Relaxed crystal structures

AcCu3 (P63/mmc), relaxed in r2SCAN:
{"group": "P6_3/mmc", "cell": {"a": 6.604, "c": 4.285}, "sites": [["Ac", "2c", "1/3", "2/3", 0.25], ["Cu", "6h", 0.8766, 0.7532, 0.25]]}
